Relaxed surfaces of NiPt2Hf3 (Cmcm)

Miller indices refer to the conventional cell with roughly a = 3.3 Å, b = 10.1 Å, c = 12.7 Å. A slab's termination, or an adsorbate's site, needn't be the most stable one. Unless it was free, the lattice is the bulk crystal's, which may come from another functional.

A (010) slab (18 Hf, 6 Ni and 12 Pt atoms), relaxed in r2SCAN:
36
Lattice="3.3442 0 0 0 12.6047 0 0 0 28.079" pbc="T T F"
Hf 0 9.454 7.619
Hf 0 1.202 7.654
Hf 0 5.101 7.654
Pt 1.672 7.35 8.006
Pt 1.672 11.557 8.006
Ni 1.672 3.151 8.148
Ni 1.672 9.454 9.799
Pt 1.672 1.069 9.883
Pt 1.672 5.233 9.883
Hf 0 7.45 10.344
Hf 0 11.457 10.344
Hf 0 3.151 10.471
Hf 1.672 1.118 12.627
Hf 1.672 5.184 12.627
Hf 1.672 9.454 12.575
Pt 0 7.381 13.111
Pt 0 11.526 13.111
Ni 0 3.151 13.15
Ni 0 9.454 14.929
Pt 0 1.079 14.968
Pt 0 5.224 14.968
Hf 1.672 3.151 15.504
Hf 1.672 7.421 15.452
Hf 1.672 11.486 15.452
Hf 0 9.454 17.608
Hf 0 1.148 17.735
Hf 0 5.154 17.735
Pt 1.672 7.371 18.196
Pt 1.672 11.536 18.196
Ni 1.672 3.151 18.28
Ni 1.672 9.454 19.931
Pt 1.672 1.048 20.073
Pt 1.672 5.255 20.073
Hf 0 7.504 20.425
Hf 0 11.403 20.425
Hf 0 3.151 20.46

A (113) slab (30 Hf, 10 Ni and 20 Pt atoms), relaxed in r2SCAN:
60
Lattice="5.3468 0 0 -2.2094 15.8015 0 0 0 25.9779" pbc="T T F"
Pt -0.198 3.867 7.638
Pt 0.879 9.083 7.638
Hf 5.151 1.071 7.731
Hf 0.919 6.347 7.692
Hf 1.84 11.715 7.758
Ni 1.878 14.37 7.759
Hf 3.437 8.513 8.24
Hf -0.881 13.862 8.242
Pt 2.393 0.596 8.253
Hf 2.42 3.358 8.335
Ni 3.431 5.865 8.32
Pt -0.894 11.181 8.265
Pt -0.149 7.081 9.984
Ni 0.876 12.384 9.997
Pt 4.138 1.859 10.067
Hf -0.157 4.365 10.211
Hf 0.82 9.734 10.231
Hf 1.889 14.857 10.169
Hf 2.437 6.47 10.647
Hf 3.432 11.821 10.676
Hf 1.396 1.345 10.767
Ni 2.394 3.8 10.896
Pt 3.428 9.096 10.88
Pt -0.854 14.324 10.863
Pt 4.105 5.171 12.588
Ni -0.21 10.447 12.599
Hf 0.841 12.916 12.649
Pt 0.848 15.748 12.642
Hf 4.132 2.457 12.731
Hf -0.193 7.787 12.74
Hf 1.357 4.66 13.238
Hf 2.378 9.99 13.247
Pt 3.453 12.5 13.336
Hf -1.887 15.332 13.329
Ni 1.374 2 13.379
Pt 2.405 7.276 13.39
Pt 3.082 3.351 15.098
Ni 4.117 8.647 15.082
Pt -0.191 13.924 15.115
Hf -0.232 11.102 15.211
Hf 3.078 0.626 15.302
Hf 4.073 5.977 15.331
Hf 0.343 2.713 15.747
Hf 1.321 8.082 15.767
Hf 2.412 13.391 15.808
Pt 2.372 10.588 15.911
Ni 0.288 0.063 15.981
Pt 1.312 5.366 15.994
Hf -1.256 9.089 17.643
Pt 2.058 1.266 17.713
Hf 3.074 3.934 17.738
Ni 3.079 6.582 17.658
Pt -1.229 11.851 17.725
Hf -0.165 14.386 17.736
Hf 4.67 0.732 18.22
Hf 1.359 11.376 18.247
Ni 2.423 13.878 18.219
Pt 0.284 3.364 18.339
Hf 0.244 6.1 18.286
Pt 1.361 8.58 18.34

A (001) slab (6 Hf, 2 Ni and 4 Pt atoms), relaxed in r2SCAN:
12
Lattice="3.3442 0 0 1.6721 5.0787 0 0 0 25.452" pbc="T T F"
Pt 1.672 4.119 7.556
Hf 1.672 1.294 7.72
Ni 3.344 0.903 9.593
Hf 3.344 3.577 9.55
Hf 1.672 1.422 11.619
Pt 1.672 4.169 11.633
Pt 3.344 0.91 13.819
Hf 3.344 3.657 13.833
Hf 1.672 1.502 15.902
Ni 1.672 4.176 15.859
Hf 3.344 3.784 17.732
Pt 3.344 0.959 17.896

A (112) slab (24 Hf, 8 Ni and 16 Pt atoms), relaxed in r2SCAN with the first 20 atoms held:
48
Lattice="5.3468 0 0 2.0916 14.1152 0 0 0 26.7726" pbc="T T F"
Hf 2.391 0.875 11.095
Pt 6.214 10.166 11.273
Pt 4.479 12.346 11.732
Hf 6.211 7.521 11.91
Hf 3.471 9.728 12.012
Pt 5.168 5.031 12.242
Ni 3.443 7.139 12.668
Hf 5.131 2.27 12.808
Hf 2.425 4.697 13.034
Ni 6.205 13.943 13.173
Pt 2.388 1.936 13.6
Hf 6.177 11.354 13.829
Hf 3.436 13.561 13.931
Pt 5.168 8.737 14.11
Pt 3.434 10.916 14.568
Hf 5.166 6.092 14.747
Hf 2.425 8.299 14.849
Pt 4.123 3.601 15.078
Ni 2.397 5.71 15.505
Hf 4.085 0.84 15.644
Ni 0.805 2.651 7.7
Hf 0.802 0.223 8.265
Hf 3.511 2.321 8.346
Pt 1.921 11.698 8.564
Pt 5.505 13.875 8.87
Hf 1.951 9.023 9.14
Hf 4.482 11.228 9.258
Pt 6.205 6.558 9.476
Ni 4.456 8.658 9.854
Hf 0.853 3.759 9.965
Hf 3.469 6.162 10.247
Ni 5.146 1.291 10.342
Pt 3.448 3.405 10.717
Hf 7.222 12.808 10.997
Hf 1.371 3.257 15.867
Ni 5.151 12.488 16.058
Pt 1.354 0.479 16.394
Hf 5.134 9.859 16.61
Hf 2.33 12.093 16.814
Pt 4.152 7.2 16.997
Pt 2.35 9.366 17.283
Hf 4.13 4.579 17.558
Hf 1.41 6.756 17.599
Pt 3.093 2.049 17.963
Ni 1.391 4.142 18.15
Hf 5.079 13.516 18.38
Hf 0.329 1.625 18.565
Pt 2.378 13.165 19.237
